Relaxed structures from a DFT study of the coherent interface of C54 TiSi2(001) with Al-terminated α-Al2O3(0001)

They can include metastable forms and reference structures, such as a clean host or a free molecule. Learned potentials proposed many of the starting structures, and made any amorphous part.

A slab (Al32O48Si38Ti19), relaxed in r2SCAN with the first 137 atoms held:
137
Lattice="9.5153 0 0 4.7153 8.2648 0 0 0 29.5998" pbc="T T F"
Si 4.704 6.845 5.104
Ti 11.83 8.15 5.156
Si 9.641 1.052 5.116
Si 4.808 1.406 5.148
Si 7.101 2.724 5.1
Si 7.237 5.181 5.117
Si 11.925 5.538 5.149
Si 2.403 2.287 5.21
Ti 9.622 3.84 5.233
Ti 4.712 4.016 5.166
Si 9.516 6.419 5.204
Ti 7.221 7.972 5.245
Ti 2.407 3.928 7.23
Ti 9.516 8.059 7.218
Si 7.217 1.251 7.262
Si 4.752 2.568 7.287
Si 4.812 5.384 7.27
Si 11.872 6.707 7.282
Ti 4.764 8.074 7.345
Si 2.452 1.157 7.394
Si 9.52 2.484 7.359
Ti 7.155 3.94 7.353
Si 9.558 5.29 7.377
Si 7.114 6.615 7.371
Si 8.338 0.521 9.435
Ti 5.978 1.865 9.423
Si 3.575 3.194 9.432
Si 8.309 3.188 9.438
Si 10.814 4.622 9.427
Ti 3.584 6.01 9.423
Si 10.698 7.347 9.413
Si 3.699 0.459 9.455
Si 5.944 4.67 9.457
Ti 8.349 5.978 9.547
Si 5.904 7.336 9.461
Ti 1.225 1.838 9.554
Si 9.525 3.948 11.294
Si 7.095 8.084 11.361
Si 6.064 0.4 11.48
Si 5.914 3.302 11.468
Si 3.61 4.558 11.472
Si 12.982 7.485 11.479
Ti 8.235 1.826 11.675
Ti 3.757 1.897 11.728
Ti 5.791 5.95 11.702
Ti 10.848 6.039 11.725
Si 1.234 1.958 12.191
Si 8.322 6.04 12.161
Si 7.413 4.093 13.141
Si 5.024 8.217 13.111
Si 11.629 3.989 13.239
Si 9.235 8.034 13.178
Si 6.123 1.812 13.467
Si 3.586 6.12 13.465
Ti 4.797 3.913 13.805
Ti 2.491 1.457 14.443
Ti 9.541 5.563 14.448
Al 7.1 4.058 15.569
Al 14.158 8.199 15.552
Al 9.514 8.254 15.605
Al 11.854 4.145 15.662
O 5.365 4.095 15.963
O 3.071 0.089 16.085
O 0.877 1.403 16.057
O 3.113 2.612 16.111
O 10.148 4.214 16.117
O 7.981 5.539 16.063
O 10.229 6.721 16.108
O 7.833 0.014 16.2
O 7.88 2.658 16.206
O 5.469 6.793 16.193
O 5.574 1.36 16.271
O 3.163 5.51 16.285
Al 9.47 2.722 16.991
Al 7.065 6.874 16.967
Al 4.734 2.724 17.05
Al 11.843 6.882 17.064
Al 7.119 1.35 17.308
Al 4.69 5.528 17.323
Al 2.333 1.346 17.418
Al 9.448 5.482 17.434
O 6.358 5.57 18.247
O 3.959 1.467 18.326
O 8.772 1.463 18.294
O 6.182 2.749 18.301
O 10.952 2.758 18.255
O 3.989 4.006 18.272
O 8.74 4.02 18.312
O 11.072 5.596 18.335
O 8.537 6.888 18.257
O 6.341 8.148 18.3
O 11.084 8.131 18.313
O 13.298 6.861 18.351
Al 7.084 4.113 19.152
Al 11.858 4.125 19.162
Al 14.199 8.248 19.159
Al 9.45 8.257 19.165
Al 4.72 2.739 19.615
Al 9.464 2.736 19.6
Al 7.067 6.868 19.59
Al 11.831 6.874 19.626
O 5.458 1.271 20.489
O 10.221 1.275 20.479
O 3.08 2.839 20.482
O 7.835 2.834 20.487
O 5.606 4.115 20.486
O 10.366 4.099 20.489
O 7.814 5.408 20.47
O 12.573 5.397 20.492
O 5.444 6.965 20.486
O 10.19 6.967 20.496
O 7.966 8.234 20.484
O 12.722 8.248 20.502
Al 2.343 1.364 21.486
Al 7.101 1.365 21.495
Al 4.701 5.496 21.491
Al 9.457 5.496 21.489
Al 7.082 4.119 21.754
Al 11.842 4.118 21.763
Al 9.442 8.248 21.764
Al 14.199 8.254 21.761
O 1.543 0.09 22.628
O 6.3 0.088 22.639
O 3.847 1.301 22.626
O 8.607 1.304 22.633
O 1.639 2.699 22.633
O 6.393 2.702 22.632
O 3.902 4.218 22.635
O 8.657 4.222 22.624
O 6.206 5.432 22.626
O 10.963 5.434 22.631
O 3.994 6.832 22.632
O 8.749 6.83 22.634
Al 4.711 2.743 22.781
Al 9.472 2.749 22.764
Al 7.067 6.878 22.761
Al 11.827 6.877 22.781

A slab (Al32O48Si28Ti14), relaxed in r2SCAN with the first 122 atoms held:
122
Lattice="9.5153 0 0 4.7153 8.2648 0 0 0 29.5998" pbc="T T F"
Si 4.734 2.657 7.339
Ti 2.433 4.186 7.354
Si 2.481 1.331 7.299
Si 9.416 3.085 7.315
Si 7.07 7.141 7.338
Ti 4.87 0.061 7.415
Ti 9.469 0.249 7.365
Si 7.156 1.791 7.399
Ti 7.03 4.374 7.429
Si 9.544 5.551 7.351
Si 4.74 5.926 7.374
Si 11.85 6.8 7.354
Ti 7.14 0.164 9.432
Ti 4.76 4.279 9.395
Si 4.794 1.505 9.532
Si 9.561 1.583 9.486
Si 2.35 2.858 9.49
Si 11.922 5.599 9.491
Si 4.715 7.101 9.527
Ti 2.409 0.145 9.569
Si 7.085 2.941 9.585
Ti 9.486 4.297 9.582
Si 7.145 5.711 9.563
Si 9.46 6.991 9.568
Si 1.241 0.984 11.622
Si 10.667 3.404 11.587
Si 3.698 5.1 11.596
Si 12.928 7.563 11.554
Si 6.065 1.058 11.698
Ti 8.352 2.147 11.68
Ti 3.571 2.233 11.669
Si 5.808 3.584 11.661
Ti 10.722 6.207 11.669
Ti 5.941 6.45 11.712
Si 8.305 7.679 11.706
Si 8.413 5.187 11.779
Si 9.355 0.267 13.269
Si 11.808 4.404 13.274
Si 7.41 3.842 13.371
Si 9.937 7.932 13.386
Ti 7.159 1.35 14.51
Ti 9.522 5.462 14.502
Al 2.434 4.069 15.681
Al 7.053 4.133 15.724
Al 4.779 8.199 15.681
Al 9.423 8.262 15.713
O 7.831 0.056 16.115
O 10.195 4.184 16.102
O 8.04 5.533 16.143
O 0.841 1.377 16.244
O 5.678 1.404 16.15
O 3.17 2.622 16.239
O 7.875 2.598 16.16
O 10.233 6.724 16.164
O 5.528 6.756 16.235
O 3.092 0.012 16.253
O 5.441 4.146 16.266
O 3.2 5.514 16.253
Al 9.507 2.715 17.048
Al 4.734 2.736 17.098
Al 11.862 6.849 17.054
Al 7.095 6.871 17.09
Al 2.363 1.347 17.347
Al 4.719 5.482 17.354
Al 7.125 1.352 17.488
Al 9.484 5.485 17.485
O 4.03 1.445 18.349
O 10.953 2.753 18.331
O 8.739 3.995 18.307
O 6.389 5.578 18.346
O 13.311 6.886 18.335
O 11.095 8.127 18.312
O 8.754 1.453 18.361
O 6.221 2.713 18.37
O 4.009 4.007 18.387
O 11.111 5.584 18.363
O 8.578 6.846 18.366
O 6.369 8.14 18.38
Al 2.363 4.102 19.21
Al 7.104 4.111 19.224
Al 4.723 8.236 19.209
Al 9.46 8.243 19.225
Al 4.73 2.728 19.668
Al 9.502 2.72 19.656
Al 7.089 6.86 19.664
Al 11.859 6.853 19.659
O 0.723 1.26 20.539
O 5.484 1.258 20.541
O 3.097 2.817 20.546
O 7.868 2.828 20.54
O 10.383 4.097 20.537
O 3.08 5.392 20.541
O 7.842 5.391 20.539
O 5.456 6.95 20.544
O 10.225 6.96 20.541
O 12.74 8.231 20.537
O 5.635 4.095 20.551
O 7.992 8.226 20.55
Al 2.366 1.351 21.546
Al 7.124 1.352 21.545
Al 4.723 5.483 21.546
Al 9.482 5.484 21.545
Al 2.349 4.105 21.813
Al 7.109 4.107 21.82
Al 4.706 8.238 21.812
Al 9.467 8.239 21.821
O 1.565 0.075 22.685
O 6.325 0.076 22.69
O 3.871 1.289 22.688
O 8.628 1.288 22.681
O 1.658 2.688 22.687
O 6.419 2.687 22.688
O 3.924 4.207 22.686
O 8.683 4.209 22.689
O 6.229 5.422 22.687
O 10.985 5.42 22.681
O 4.016 6.82 22.686
O 8.776 6.819 22.688
Al 4.736 2.733 22.831
Al 9.491 2.732 22.823
Al 7.094 6.866 22.83
Al 11.849 6.864 22.823

A slab (Al32O48Si28Ti14), relaxed in r2SCAN with the first 122 atoms held:
122
Lattice="9.5153 0 0 4.7153 8.2648 0 0 0 29.5998" pbc="T T F"
Si 5.812 1.918 7.51
Ti 3.582 3.46 7.581
Si 8.216 1.071 7.548
Si 10.563 2.324 7.504
Si 10.722 4.767 7.488
Si 5.88 5.161 7.485
Si 8.119 6.479 7.543
Ti 5.735 7.786 7.538
Si 3.521 0.66 7.565
Ti 8.17 3.663 7.564
Si 3.473 6.043 7.615
Ti 10.638 7.583 7.626
Ti 5.833 3.557 9.568
Si 5.891 6.3 9.624
Ti 12.962 7.716 9.595
Si 5.861 0.824 9.699
Si 1.09 0.873 9.655
Si 8.15 2.214 9.712
Si 10.618 6.198 9.716
Si 3.41 2.126 9.759
Ti 10.593 3.551 9.757
Si 3.52 4.885 9.763
Si 8.318 4.968 9.762
Ti 8.235 7.675 9.812
Si 4.803 7.024 11.688
Si 2.184 2.708 11.836
Si 6.837 2.744 11.751
Si 4.857 4.474 11.805
Si 2.114 0.186 11.858
Si 6.939 0.217 11.904
Ti 4.585 1.423 11.937
Ti 9.326 1.473 11.884
Ti 11.943 5.626 11.94
Ti 7.161 5.726 11.895
Si 9.74 6.946 11.914
Si 9.641 4.371 11.962
Si 3.558 3.535 13.442
Si 8.1 3.511 13.486
Si 8.278 7.681 13.518
Si 13.114 7.661 13.538
Ti 9.336 5.576 14.418
Ti 7.214 1.35 14.57
Al 2.495 4.066 15.628
Al 7.116 4.086 15.696
Al 4.741 8.194 15.722
Al 9.365 8.227 15.658
O 5.656 1.371 16
O 10.243 4.183 16.025
O 10.253 6.747 16.099
O 0.847 1.364 16.228
O 7.889 2.572 16.239
O 5.485 4.121 16.216
O 3.213 5.525 16.243
O 8.033 5.519 16.157
O 5.536 6.759 16.239
O 3.084 0.015 16.326
O 7.837 0.092 16.27
O 3.156 2.622 16.309
Al 9.556 2.731 17.033
Al 4.762 2.708 17.068
Al 11.857 6.839 17.068
Al 7.093 6.854 17.117
Al 4.732 5.465 17.343
Al 2.369 1.342 17.387
Al 9.502 5.478 17.446
Al 7.186 1.326 17.555
O 6.237 2.689 18.349
O 10.97 2.741 18.34
O 8.771 3.991 18.29
O 6.397 5.56 18.345
O 11.119 5.576 18.344
O 11.096 8.116 18.338
O 4.061 1.43 18.354
O 8.799 1.443 18.408
O 4.042 3.999 18.375
O 8.595 6.825 18.365
O 13.323 6.864 18.356
O 6.376 8.124 18.408
Al 2.389 4.096 19.198
Al 7.131 4.096 19.213
Al 4.738 8.211 19.236
Al 9.47 8.223 19.231
Al 4.749 2.71 19.66
Al 9.53 2.701 19.662
Al 7.105 6.842 19.678
Al 11.874 6.841 19.667
O 3.118 2.802 20.541
O 7.886 2.815 20.534
O 5.656 4.076 20.542
O 10.404 4.085 20.534
O 3.096 5.375 20.535
O 7.862 5.372 20.535
O 10.241 6.941 20.548
O 0.747 1.244 20.565
O 5.503 1.246 20.55
O 5.475 6.932 20.559
O 8.012 8.209 20.556
O 12.758 8.213 20.554
Al 4.743 5.465 21.546
Al 9.502 5.467 21.545
Al 2.385 1.334 21.556
Al 7.143 1.336 21.553
Al 2.367 4.088 21.806
Al 7.129 4.09 21.813
Al 4.727 8.222 21.833
Al 9.487 8.222 21.827
O 1.588 0.056 22.702
O 6.343 0.059 22.699
O 3.89 1.273 22.692
O 8.646 1.274 22.694
O 1.681 2.675 22.69
O 6.44 2.673 22.687
O 3.944 4.19 22.678
O 8.703 4.191 22.684
O 6.25 5.402 22.685
O 11.006 5.402 22.681
O 4.034 6.8 22.695
O 8.794 6.8 22.692
Al 4.757 2.717 22.822
Al 9.514 2.717 22.827
Al 7.113 6.845 22.844
Al 11.867 6.846 22.831

A slab (Al32O48Si30Ti15), relaxed in r2SCAN with the first 125 atoms held:
125
Lattice="9.5153 0 0 4.7153 8.2648 0 0 0 29.5998" pbc="T T F"
Si 6.037 2.47 7.212
Ti 3.653 3.749 7.362
Si 8.605 0.686 7.22
Si 6.19 4.888 7.242
Si 10.874 5.236 7.234
Si 13.184 6.525 7.246
Si 3.771 1.155 7.268
Si 1.377 2.035 7.279
Ti 8.58 3.538 7.29
Si 8.491 6.106 7.311
Ti 6.203 7.666 7.339
Ti 10.78 7.869 7.267
Ti 8.459 7.776 9.307
Si 1.39 0.874 9.413
Si 6.104 0.988 9.361
Si 8.497 2.178 9.372
Ti 10.891 3.624 9.371
Si 10.845 6.407 9.36
Si 3.718 2.255 9.462
Ti 6.077 3.663 9.496
Si 8.549 4.975 9.499
Si 3.765 5.127 9.459
Si 6.127 6.271 9.455
Ti 13.271 7.756 9.501
Si 7.295 0.414 11.416
Si 9.595 6.972 11.419
Si 2.536 0.232 11.534
Si 7.355 2.892 11.453
Ti 9.638 1.551 11.625
Si 2.514 2.714 11.612
Si 9.946 4.446 11.597
Ti 12.094 6.014 11.63
Ti 4.985 1.553 11.716
Si 4.652 4.33 11.658
Si 5.18 7.039 11.656
Ti 7.36 5.619 11.781
Si 8.707 3.452 13.342
Si 10.868 7.762 13.3
Si 6.073 3.565 13.376
Si 2.474 4.263 13.351
Si 8.34 7.57 13.395
Si 13.425 7.94 13.354
Ti 4.646 5.579 14.218
Ti 9.74 5.573 14.354
Ti 7.24 1.51 14.473
Al 0.072 0.014 15.637
Al 4.741 0.007 15.557
Al 7.129 4.146 15.557
Al 2.437 4.069 15.694
O 5.701 1.418 16.071
O 8.072 5.533 16.091
O 3.306 5.58 16.102
O 5.562 6.761 16.085
O 10.297 6.771 16.117
O 7.89 0.126 16.193
O 0.891 1.423 16.198
O 3.212 2.65 16.245
O 7.908 2.654 16.178
O 5.477 4.23 16.188
O 10.251 4.23 16.159
O 3.165 0.046 16.262
Al 4.797 2.75 17.034
Al 9.548 2.752 17.037
Al 7.159 6.872 17.012
Al 11.905 6.899 17.011
Al 2.416 1.366 17.328
Al 4.778 5.507 17.395
Al 9.526 5.5 17.412
Al 7.174 1.372 17.454
O 4.081 1.476 18.327
O 8.803 1.486 18.347
O 6.255 2.75 18.307
O 11.003 2.763 18.317
O 4.051 4.047 18.334
O 8.793 4.025 18.303
O 6.427 5.605 18.294
O 11.189 5.61 18.292
O 8.621 6.854 18.324
O 13.373 6.898 18.287
O 6.392 8.142 18.312
O 11.144 8.15 18.299
Al 0.052 0.001 19.176
Al 2.405 4.125 19.176
Al 7.157 4.132 19.179
Al 9.503 8.258 19.173
Al 4.775 2.742 19.624
Al 9.546 2.747 19.627
Al 7.137 6.882 19.612
Al 11.899 6.878 19.619
O 0.772 1.28 20.506
O 5.533 1.281 20.505
O 3.146 2.845 20.508
O 7.908 2.848 20.506
O 5.678 4.117 20.5
O 10.432 4.126 20.501
O 3.125 5.417 20.498
O 7.88 5.414 20.499
O 5.504 6.972 20.5
O 10.267 6.975 20.499
O 8.034 8.249 20.501
O 12.791 8.249 20.498
Al 2.411 1.373 21.507
Al 7.169 1.374 21.508
Al 4.769 5.505 21.504
Al 9.526 5.507 21.505
Al 2.394 4.128 21.777
Al 7.153 4.127 21.777
Al 4.753 8.259 21.775
Al 9.513 8.261 21.774
O 1.613 0.095 22.646
O 6.371 0.096 22.648
O 3.916 1.309 22.644
O 8.674 1.309 22.644
O 1.703 2.71 22.648
O 3.97 4.229 22.645
O 8.727 4.23 22.648
O 6.273 5.442 22.644
O 11.031 5.443 22.646
O 4.063 6.841 22.646
O 8.821 6.842 22.643
O 6.462 2.71 22.65
Al 4.78 2.753 22.788
Al 9.536 2.754 22.791
Al 7.139 6.885 22.782
Al 11.896 6.885 22.787

A slab (Al32O48Si30Ti15), relaxed in r2SCAN with the first 125 atoms held:
125
Lattice="9.5153 0 0 4.7153 8.2648 0 0 0 29.5998" pbc="T T F"
Si 5.877 2.392 7.276
Ti 3.492 3.684 7.403
Si 8.441 0.659 7.282
Si 1.225 2.001 7.312
Si 6.045 4.812 7.294
Si 10.71 5.185 7.331
Si 13.016 6.496 7.295
Si 3.596 1.099 7.364
Ti 8.439 3.502 7.37
Si 8.342 6.066 7.393
Ti 6.042 7.62 7.372
Ti 10.607 7.806 7.375
Si 1.238 0.828 9.444
Si 8.329 2.113 9.438
Ti 10.733 3.58 9.432
Ti 8.325 7.716 9.398
Si 5.937 0.931 9.462
Si 3.563 5.07 9.493
Si 5.974 6.225 9.472
Si 10.727 6.338 9.488
Ti 13.117 7.714 9.548
Si 3.584 2.238 9.569
Ti 5.945 3.603 9.55
Si 8.414 4.933 9.598
Si 7.131 0.307 11.493
Si 7.18 2.814 11.536
Si 9.462 6.871 11.522
Si 2.367 0.166 11.571
Si 2.265 2.623 11.595
Si 4.751 4.593 11.57
Ti 9.467 1.473 11.678
Si 9.832 4.354 11.73
Si 5.03 7.062 11.659
Ti 4.796 1.491 11.846
Ti 11.963 5.82 11.804
Ti 7.188 5.576 11.859
Si 3.38 3.654 13.299
Si 8.532 3.407 13.388
Si 5.856 3.468 13.449
Si 8.197 7.611 13.434
Si 10.775 7.65 13.383
Si 13.299 7.836 13.425
Ti 4.707 5.608 14.393
Ti 9.424 5.609 14.367
Ti 7.154 1.452 14.475
Al 7.094 4.124 15.528
Al 0.027 0.031 15.628
Al 4.704 0.018 15.561
Al 2.438 4.076 15.579
O 10.242 4.223 16.036
O 5.656 1.424 16.103
O 8.028 5.528 16.103
O 3.268 5.579 16.089
O 5.525 6.772 16.102
O 10.234 6.779 16.144
O 7.848 0.124 16.208
O 0.862 1.424 16.194
O 7.87 2.647 16.185
O 5.455 4.256 16.218
O 3.125 0.058 16.271
O 3.169 2.68 16.262
Al 4.759 2.762 17.048
Al 9.524 2.769 17.002
Al 7.127 6.885 17.032
Al 11.86 6.898 17.006
Al 2.378 1.381 17.331
Al 4.745 5.51 17.438
Al 9.502 5.517 17.402
Al 7.143 1.382 17.461
O 4.044 1.488 18.336
O 8.775 1.493 18.347
O 6.223 2.761 18.318
O 10.967 2.777 18.305
O 8.775 4.039 18.274
O 4.022 4.054 18.35
O 6.396 5.618 18.309
O 11.155 5.608 18.279
O 8.585 6.862 18.331
O 13.337 6.899 18.29
O 6.358 8.151 18.318
O 11.112 8.155 18.312
Al 0.017 0.01 19.178
Al 4.754 0.004 19.175
Al 2.369 4.13 19.172
Al 7.136 4.139 19.176
Al 9.52 2.75 19.613
Al 4.746 2.751 19.633
Al 7.106 6.891 19.623
Al 11.864 6.888 19.62
O 0.743 1.288 20.506
O 5.502 1.288 20.51
O 3.113 2.853 20.51
O 7.881 2.86 20.497
O 5.648 4.127 20.507
O 10.4 4.132 20.495
O 7.853 5.419 20.498
O 12.606 5.427 20.498
O 5.472 6.98 20.505
O 10.235 6.981 20.502
O 8.003 8.258 20.506
O 12.76 8.256 20.499
Al 2.38 1.381 21.51
Al 7.139 1.382 21.506
Al 4.738 5.513 21.507
Al 9.495 5.514 21.504
Al 0.008 0.002 21.777
Al 4.767 0.004 21.778
Al 2.363 4.136 21.774
Al 7.122 4.137 21.775
O 6.341 0.103 22.649
O 3.886 1.318 22.648
O 8.642 1.318 22.642
O 1.672 2.719 22.648
O 6.434 2.718 22.648
O 3.939 4.237 22.645
O 8.697 4.238 22.646
O 10.999 5.449 22.644
O 6.244 5.452 22.647
O 4.031 6.849 22.649
O 8.79 6.849 22.647
O 1.581 0.104 22.65
Al 4.751 2.762 22.788
Al 9.505 2.762 22.785
Al 7.109 6.894 22.792
Al 11.864 6.892 22.786

A slab (Al32O48Si32Ti16), relaxed in r2SCAN with the first 128 atoms held:
128
Lattice="9.5153 0 0 4.7153 8.2648 0 0 0 29.5998" pbc="T T F"
Si 6.981 2.826 7.125
Ti 4.681 4.522 7.123
Ti 6.927 0.254 7.124
Ti 2.323 0.389 7.123
Si 9.396 1.568 7.054
Si 4.632 1.946 7.119
Si 2.212 3.205 7.059
Ti 9.285 4.386 7.124
Si 11.753 5.7 7.054
Si 6.99 6.079 7.119
Si 9.339 6.959 7.125
Si 4.569 7.337 7.059
Ti 4.624 0.323 9.165
Si 2.27 1.77 9.185
Si 9.335 3.006 9.186
Ti 6.982 4.455 9.165
Si 4.628 5.903 9.185
Si 11.693 7.138 9.186
Ti 9.38 0.32 9.3
Si 7.005 1.663 9.269
Si 4.598 3.109 9.265
Ti 11.737 4.453 9.3
Si 9.362 5.796 9.269
Si 6.956 7.241 9.265
Si 3.433 1.057 11.347
Ti 10.561 2.387 11.308
Si 8.164 3.707 11.337
Si 5.79 5.189 11.347
Ti 12.919 6.52 11.308
Si 10.522 7.839 11.337
Si 8.18 0.999 11.445
Ti 5.803 2.398 11.432
Si 3.434 3.779 11.442
Si 10.538 5.132 11.445
Ti 8.161 6.53 11.432
Si 5.792 7.911 11.442
Si 5.984 0.81 13.37
Si 1.047 1.067 13.433
Si 5.7 3.974 13.419
Si 8.342 4.942 13.37
Si 3.405 5.199 13.433
Si 8.058 8.107 13.419
Si 10.574 3.697 13.451
Si 12.931 7.829 13.451
Ti 3.382 2.447 13.734
Ti 8.194 2.386 13.697
Ti 10.552 6.518 13.697
Ti 5.74 6.579 13.734
Al 4.779 0.055 15.675
Al 9.53 0.077 15.668
Al 7.137 4.187 15.675
Al 11.888 4.21 15.668
O 3.307 2.71 15.862
O 8.033 2.675 15.91
O 5.665 6.843 15.862
O 10.391 6.807 15.91
O 5.672 1.428 16.231
O 8.03 5.56 16.231
O 3.178 0.068 16.313
O 7.931 0.065 16.31
O 0.919 1.415 16.295
O 5.535 4.201 16.313
O 10.288 4.197 16.31
O 3.277 5.548 16.295
Al 4.773 2.751 17.039
Al 7.13 6.884 17.039
Al 9.532 2.756 17.055
Al 11.89 6.888 17.055
Al 2.357 1.316 17.432
Al 7.127 1.337 17.393
Al 4.714 5.448 17.432
Al 9.484 5.47 17.393
O 3.997 1.493 18.324
O 8.753 1.498 18.339
O 6.238 2.728 18.339
O 3.978 3.985 18.33
O 8.735 3.999 18.316
O 6.355 5.626 18.324
O 11.111 5.63 18.339
O 8.595 6.86 18.339
O 6.336 8.117 18.33
O 11.093 8.131 18.316
O 10.999 2.732 18.355
O 13.357 6.865 18.355
Al 7.103 4.119 19.19
Al 11.857 4.125 19.199
Al 9.461 8.252 19.19
Al 14.215 8.258 19.199
Al 4.725 2.735 19.639
Al 9.483 2.737 19.643
Al 7.083 6.867 19.639
Al 11.841 6.869 19.643
O 5.471 1.268 20.51
O 10.229 1.268 20.516
O 3.101 2.836 20.54
O 7.857 2.838 20.534
O 5.62 4.113 20.51
O 10.376 4.113 20.516
O 7.828 5.4 20.51
O 12.586 5.401 20.516
O 5.458 6.968 20.54
O 10.214 6.971 20.534
O 7.978 8.246 20.51
O 12.734 8.245 20.516
Al 2.356 1.366 21.526
Al 7.113 1.366 21.523
Al 4.713 5.498 21.526
Al 9.471 5.498 21.523
Al 7.097 4.118 21.792
Al 11.855 4.118 21.798
Al 9.455 8.251 21.792
Al 14.213 8.25 21.798
O 1.556 0.092 22.671
O 6.312 0.092 22.667
O 3.86 1.298 22.663
O 8.616 1.301 22.664
O 1.643 2.701 22.666
O 6.401 2.701 22.659
O 3.914 4.224 22.671
O 8.67 4.224 22.667
O 6.217 5.431 22.663
O 10.974 5.433 22.664
O 4.001 6.833 22.666
O 8.758 6.833 22.659
Al 4.719 2.745 22.804
Al 9.476 2.747 22.807
Al 7.076 6.878 22.804
Al 11.834 6.879 22.807

A slab (Al32O48Si36Ti18), relaxed in r2SCAN with the first 134 atoms held:
134
Lattice="9.5153 0 0 4.7153 8.2648 0 0 0 29.5998" pbc="T T F"
Ti 2.416 1.302 5.514
Si 9.432 7.839 5.521
Si 11.828 4.11 5.447
Si 14.186 8.243 5.447
Ti 7.027 1.137 5.527
Si 9.488 2.476 5.452
Si 4.715 2.863 5.515
Si 7.074 3.707 5.521
Ti 9.385 5.269 5.527
Ti 4.773 5.435 5.514
Si 11.845 6.608 5.452
Si 7.073 6.995 5.515
Ti 4.731 1.22 7.535
Ti 7.088 5.353 7.535
Si 2.361 2.691 7.595
Si 9.424 3.886 7.614
Si 4.719 6.823 7.595
Si 11.782 8.018 7.614
Ti 9.474 1.225 7.684
Si 7.126 2.562 7.672
Si 4.69 4.024 7.66
Ti 11.831 5.358 7.684
Si 9.483 6.695 7.672
Si 7.048 8.156 7.66
Si 5.915 0.488 9.749
Si 3.522 1.938 9.693
Si 8.273 4.62 9.749
Si 5.88 6.07 9.693
Si 1.184 0.589 9.819
Ti 5.892 3.268 9.782
Ti 10.654 3.289 9.756
Si 3.541 4.721 9.819
Ti 8.25 7.401 9.782
Ti 13.012 7.421 9.756
Si 8.243 1.855 9.878
Si 10.601 5.988 9.878
Si 3.627 0.704 11.815
Si 5.985 4.836 11.815
Si 8.086 0.429 11.927
Si 1.437 1.952 11.851
Ti 3.644 3.354 11.942
Si 10.444 4.561 11.927
Si 3.795 6.084 11.851
Ti 6.002 7.486 11.942
Si 5.875 1.719 11.951
Ti 8.187 3.245 12.029
Si 8.233 5.851 11.951
Ti 10.545 7.377 12.029
Si 9.557 1.199 13.491
Si 11.915 5.331 13.491
Si 5.8 3.349 13.593
Si 8.157 7.481 13.593
Ti 7.225 1.519 14.476
Ti 9.583 5.651 14.476
Al 0.076 0.012 15.673
Al 2.434 4.144 15.673
Al 7.068 4.118 15.657
Al 9.426 8.251 15.657
O 7.849 0.073 16.095
O 5.674 1.39 16.105
O 10.206 4.206 16.095
O 8.032 5.522 16.105
O 7.901 2.626 16.155
O 3.177 2.68 16.2
O 5.535 6.812 16.2
O 10.259 6.758 16.155
O 3.121 0.06 16.292
O 0.875 1.414 16.296
O 5.478 4.193 16.292
O 3.233 5.547 16.296
Al 4.745 2.758 17.072
Al 9.529 2.759 17.06
Al 7.103 6.891 17.072
Al 11.887 6.892 17.06
Al 2.383 1.39 17.37
Al 4.74 5.523 17.37
Al 7.141 1.367 17.466
Al 9.499 5.5 17.466
O 4.042 1.482 18.338
O 6.235 2.731 18.342
O 10.974 2.79 18.344
O 8.754 4.024 18.305
O 6.399 5.614 18.338
O 8.593 6.864 18.342
O 13.331 6.923 18.344
O 11.112 8.156 18.305
O 8.765 1.486 18.357
O 4.026 4.033 18.384
O 11.123 5.618 18.357
O 6.384 8.165 18.384
Al 0.023 0.008 19.209
Al 4.757 0.002 19.207
Al 2.381 4.141 19.209
Al 7.114 4.135 19.207
Al 4.742 2.756 19.655
Al 9.516 2.754 19.658
Al 7.099 6.889 19.655
Al 11.874 6.887 19.658
O 0.736 1.291 20.537
O 5.497 1.287 20.528
O 3.113 2.848 20.546
O 7.879 2.858 20.53
O 5.65 4.123 20.536
O 10.396 4.13 20.537
O 3.094 5.424 20.537
O 7.855 5.42 20.528
O 5.471 6.98 20.546
O 10.237 6.99 20.53
O 8.007 8.256 20.536
O 12.754 8.263 20.537
Al 2.379 1.381 21.541
Al 7.137 1.382 21.537
Al 4.737 5.514 21.541
Al 9.495 5.515 21.537
Al 0.003 0.003 21.811
Al 4.765 0.004 21.807
Al 2.361 4.135 21.811
Al 7.123 4.137 21.807
O 1.58 0.105 22.68
O 6.337 0.106 22.681
O 3.886 1.317 22.678
O 8.641 1.32 22.678
O 1.672 2.718 22.685
O 6.431 2.717 22.676
O 3.938 4.238 22.68
O 8.695 4.239 22.681
O 6.243 5.45 22.678
O 10.998 5.452 22.678
O 8.789 6.85 22.676
O 4.029 6.85 22.685
Al 4.749 2.762 22.818
Al 9.505 2.763 22.824
Al 7.106 6.894 22.818
Al 11.862 6.896 22.824
